Relaxed structures: P42/mnm SnO2(100) on C2/m As2Te3(001)

4 cells of SnO2(100) on 2 of As2Te3(001), with [012] along [1-10]; the film is strained by +1.6% and −4.8% in the plane and +2.1% along its normal. The learned potential PET-MAD placed the film on the substrate, for up to three pairs of terminations. DFT then relaxed up to 6 Å on each side of the interface, with the rest of the substrate held and the rest of the film rigid, and the same atoms of each slab alone.

The interface (24 As, 64 O, 32 Sn and 36 Te atoms), relaxed in r2SCAN+rVV10:
156
Lattice="2.0108 7.3267 0 -8.0433 0 0 0 0 64" pbc="T T F"
As -6.018 6.978 7.087
As -1.996 6.978 7.087
Te -4.019 2.103 7.934
Te 0.003 2.103 7.934
Te -4.008 5.908 8.524
Te 0.014 5.908 8.524
As -6.036 1.299 9.903
As -2.014 1.299 9.903
Te -6.032 3.805 11
Te -2.01 3.805 11
Te -4.023 0.297 11.656
Te -0.002 0.297 11.656
As -4.022 2.824 12.752
As 0 2.824 12.752
Te -4.022 5.442 14.212
Te 0 5.442 14.212
Te -6.032 1.92 14.683
Te -2.011 1.92 14.683
As -6.032 4.353 15.71
As -2.011 4.353 15.71
As -4.022 0.545 16.964
As 0 0.545 16.964
Te -4.022 2.978 17.99
Te 0 2.978 17.99
Te -4.022 6.782 18.462
Te 0 6.782 18.462
As -6.032 2.074 19.921
As -2.011 2.074 19.921
Te -6.032 4.606 21.007
Te -2.011 4.606 21.007
Te -4.022 1.101 21.656
Te 0 1.101 21.656
As -4.022 3.634 22.742
As 0 3.634 22.742
Te -4.022 6.252 24.201
Te 0 6.252 24.201
Te -6.032 2.729 24.673
Te -2.011 2.729 24.673
As -6.032 5.162 25.699
As -2.011 5.162 25.699
As -4.022 1.354 26.953
As 0 1.354 26.953
Te -4.022 3.788 27.98
Te 0 3.788 27.98
Te -6.032 0.265 28.451
Te -2.011 0.265 28.451
As -6.033 2.883 29.911
As -2.011 2.883 29.911
Te -6.04 5.378 31.081
Te -2.002 5.375 31.062
Te 0.013 1.845 31.616
Te -4.023 1.864 31.619
As -4.011 4.309 32.818
As -0.002 4.321 32.772
Te -0.037 7.007 34.081
Te -3.993 7.021 34.157
Te -2.016 3.443 34.702
Te -6.008 3.532 34.727
As -1.978 5.887 35.58
As -6.043 6.022 35.571
O -3.698 0.763 37.825
O -1.117 2.473 37.759
O -6.701 4.365 37.844
O -4.199 6.156 37.793
Sn -2.019 1.081 38.837
Sn -2.511 6.566 38.792
Sn 0.495 2.892 38.85
Sn -5.029 4.722 38.878
O -0.553 6.575 39.631
O -0.061 1.081 39.676
O -5.585 2.901 39.664
O -3.065 4.745 39.651
O -5.389 0.204 40.379
O -2.867 2.052 40.405
O -0.37 3.883 40.398
O -5.891 5.71 40.416
Sn -7.26 0.11 41.271
Sn -4.745 1.925 41.262
Sn -2.242 3.778 41.272
Sn 0.27 5.61 41.26
O -6.596 1.8 42.163
O -4.097 3.632 42.155
O -1.578 5.472 42.158
O 0.935 7.298 42.16
O -3.835 0.879 42.78
O -1.325 2.715 42.783
O 1.186 4.546 42.779
O -4.337 6.375 42.781
Sn -1.99 1.031 43.685
Sn 0.523 2.863 43.685
Sn -5.006 4.694 43.685
Sn -2.493 6.526 43.685
O -0.157 1.196 44.616
O -5.687 3.027 44.616
O -3.173 4.859 44.616
O -0.66 6.691 44.616
O -5.436 0.279 45.182
O -2.922 2.111 45.182
O -0.408 3.942 45.182
O -5.938 5.774 45.182
Sn -7.269 0.115 46.111
Sn -4.755 1.946 46.111
Sn -2.241 3.778 46.111
Sn 0.272 5.61 46.111
O -6.589 1.781 47.041
O -4.075 3.613 47.041
O -1.562 5.445 47.041
O 0.952 7.276 47.041
O -3.824 0.865 47.608
O -1.31 2.697 47.608
O 1.203 4.528 47.608
O -4.327 6.36 47.608
Sn -1.99 1.031 48.538
Sn 0.523 2.863 48.538
Sn -5.006 4.694 48.538
Sn -2.493 6.526 48.538
O -0.157 1.196 49.468
O -5.687 3.027 49.468
O -3.173 4.859 49.468
O -0.66 6.691 49.468
O -5.436 0.279 50.034
O -2.922 2.111 50.034
O -0.408 3.942 50.034
O -5.938 5.774 50.034
Sn -7.269 0.115 50.964
Sn -4.755 1.946 50.964
Sn -2.241 3.778 50.964
Sn 0.272 5.61 50.964
O -6.599 1.794 51.868
O -4.086 3.626 51.868
O -1.572 5.457 51.868
O 0.941 7.289 51.868
O -3.837 0.882 52.487
O -1.323 2.714 52.487
O 1.19 4.546 52.487
O -4.34 6.377 52.487
Sn -1.986 1.023 53.386
Sn 0.528 2.855 53.386
Sn -5.002 4.687 53.386
Sn -2.488 6.518 53.386
O -0.113 1.133 54.255
O -5.643 2.964 54.255
O -3.13 4.796 54.255
O -0.616 6.628 54.255
O -5.337 0.167 54.984
O -2.824 1.999 54.984
O -0.31 3.831 54.984
O -5.84 5.662 54.984
Sn -7.292 0.152 55.819
Sn -4.779 1.983 55.819
Sn -2.265 3.815 55.819
Sn 0.248 5.647 55.819
O -6.411 1.569 56.869
O -3.898 3.401 56.869
O -1.384 5.233 56.869
O 1.129 7.064 56.869

The strained slab of P42/mnm SnO2(100) alone (64 O and 32 Sn atoms), relaxed in r2SCAN+rVV10:
96
Lattice="2.0108 7.3267 0 -8.0433 0 0 0 0 33.6" pbc="T T F"
O -3.668 0.671 7.267
O -1.154 2.503 7.267
O -6.684 4.334 7.267
O -4.17 6.166 7.267
Sn -2.029 1.079 8.311
Sn 0.485 2.91 8.311
Sn -5.045 4.742 8.311
Sn -2.531 6.574 8.311
O -0.066 1.093 9.145
O -5.596 2.925 9.145
O -3.082 4.756 9.145
O -0.568 6.588 9.145
O -5.4 0.227 9.872
O -2.886 2.058 9.873
O -0.373 3.89 9.873
O -5.903 5.722 9.872
Sn -7.274 0.118 10.742
Sn -4.761 1.95 10.741
Sn -2.247 3.782 10.741
Sn 0.267 5.613 10.741
O -6.61 1.806 11.644
O -4.096 3.638 11.644
O -1.583 5.47 11.644
O 0.931 7.301 11.643
O -3.846 0.887 12.256
O -1.332 2.719 12.256
O 1.181 4.55 12.256
O -4.348 6.382 12.256
Sn -2 1.038 13.161
Sn 0.513 2.87 13.161
Sn -5.016 4.702 13.161
Sn -2.503 6.533 13.161
O -0.167 1.203 14.091
O -5.697 3.035 14.091
O -3.183 4.866 14.091
O -0.67 6.698 14.091
O -5.445 0.286 14.657
O -2.932 2.118 14.657
O -0.418 3.95 14.657
O -5.948 5.781 14.657
Sn -7.279 0.122 15.587
Sn -4.765 1.954 15.587
Sn -2.252 3.786 15.587
Sn 0.262 5.617 15.587
O -6.599 1.789 16.517
O -4.085 3.62 16.517
O -1.572 5.452 16.517
O 0.942 7.284 16.517
O -3.834 0.872 17.083
O -1.32 2.704 17.083
O 1.193 4.536 17.083
O -4.337 6.367 17.083
Sn -2 1.038 18.013
Sn 0.513 2.87 18.013
Sn -5.016 4.702 18.013
Sn -2.503 6.533 18.013
O -0.167 1.203 18.944
O -5.697 3.035 18.944
O -3.183 4.866 18.944
O -0.67 6.698 18.944
O -5.445 0.286 19.51
O -2.932 2.118 19.51
O -0.418 3.95 19.51
O -5.948 5.781 19.51
Sn -7.279 0.122 20.439
Sn -4.765 1.954 20.439
Sn -2.252 3.786 20.439
Sn 0.262 5.617 20.439
O -6.609 1.801 21.344
O -4.096 3.633 21.344
O -1.582 5.465 21.344
O 0.931 7.296 21.344
O -3.847 0.89 21.962
O -1.333 2.721 21.962
O 1.18 4.553 21.962
O -4.35 6.385 21.962
Sn -1.996 1.031 22.862
Sn 0.518 2.862 22.862
Sn -5.012 4.694 22.862
Sn -2.498 6.526 22.862
O -0.123 1.14 23.73
O -5.653 2.972 23.73
O -3.14 4.803 23.73
O -0.626 6.635 23.73
O -5.347 0.175 24.46
O -2.834 2.006 24.46
O -0.32 3.838 24.46
O -5.85 5.67 24.46
Sn -7.302 0.159 25.294
Sn -4.789 1.991 25.294
Sn -2.275 3.822 25.294
Sn 0.238 5.654 25.294
O -6.421 1.577 26.344
O -3.908 3.408 26.344
O -1.394 5.24 26.344
O 1.119 7.072 26.344
